Relaxed point defects in SrPdGa2 (Cmcm)

Each is one defect in a periodic cell, named by the atoms that it adds and removes. Nearby atoms may have rearranged, and its site needn't be the most stable one. Unless it was free, the lattice is the bulk crystal's, which may come from another functional.

One Sr vacancy (Ga24Pd12Sr11), relaxed in r2SCAN:
47
Lattice="0 11.1766 0 6.3355 -5.5883 7.3804 0 -22.3533 -14.7607" pbc="T T T"
Ga 0 -19.039 -14.273
Pd 0 -13.536 -12.916
Ga 0 -7.863 -11.558
Ga 2.135 -13.137 -11.524
Ga 0 -14.831 -10.67
Ga 2.14 -20.411 -10.622
Sr 0 -11.685 -9.473
Sr 4.245 -22.927 -9.221
Pd 4.234 -19.885 -9.211
Sr 2.09 -17.339 -9.229
Pd 2.102 -14.296 -9.239
Pd 0 -8.709 -9.167
Ga 4.196 -14.823 -7.829
Ga 2.115 -9.276 -7.797
Ga 0 -3.572 -7.824
Ga 2.083 -13.046 -6.976
Ga 4.2 -18.725 -6.927
Ga 0 -7.483 -6.92
Pd 4.178 -13.629 -5.535
Sr 4.253 -10.621 -5.535
Pd 2.102 -8.033 -5.535
Sr 2.178 -4.978 -5.535
Pd 0 -2.446 -5.535
Sr 0 0.576 -5.535
Ga 0 3.694 -4.15
Ga 4.2 -7.549 -4.143
Ga 2.083 -1.87 -4.095
Ga 2.115 -9.276 -3.273
Ga 4.196 -14.823 -3.242
Ga 0 -3.572 -3.246
Pd 4.234 -8.708 -1.859
Pd 0 2.468 -1.904
Sr 4.245 -11.751 -1.849
Sr 2.09 -6.163 -1.841
Pd 2.102 -3.12 -1.831
Sr 0 -0.509 -1.598
Ga 4.221 -3.688 -0.417
Ga 2.14 1.942 -0.449
Ga 0 7.522 -0.401
Ga 4.252 -7.458 0.405
Ga 2.135 -1.961 0.453
Pd 4.234 -2.444 1.845
Sr 4.158 0.61 1.845
Pd 2.157 3.136 1.845
Sr 2.082 6.144 1.845
Ga 4.252 3.719 3.286
Ga 4.221 -3.688 4.107
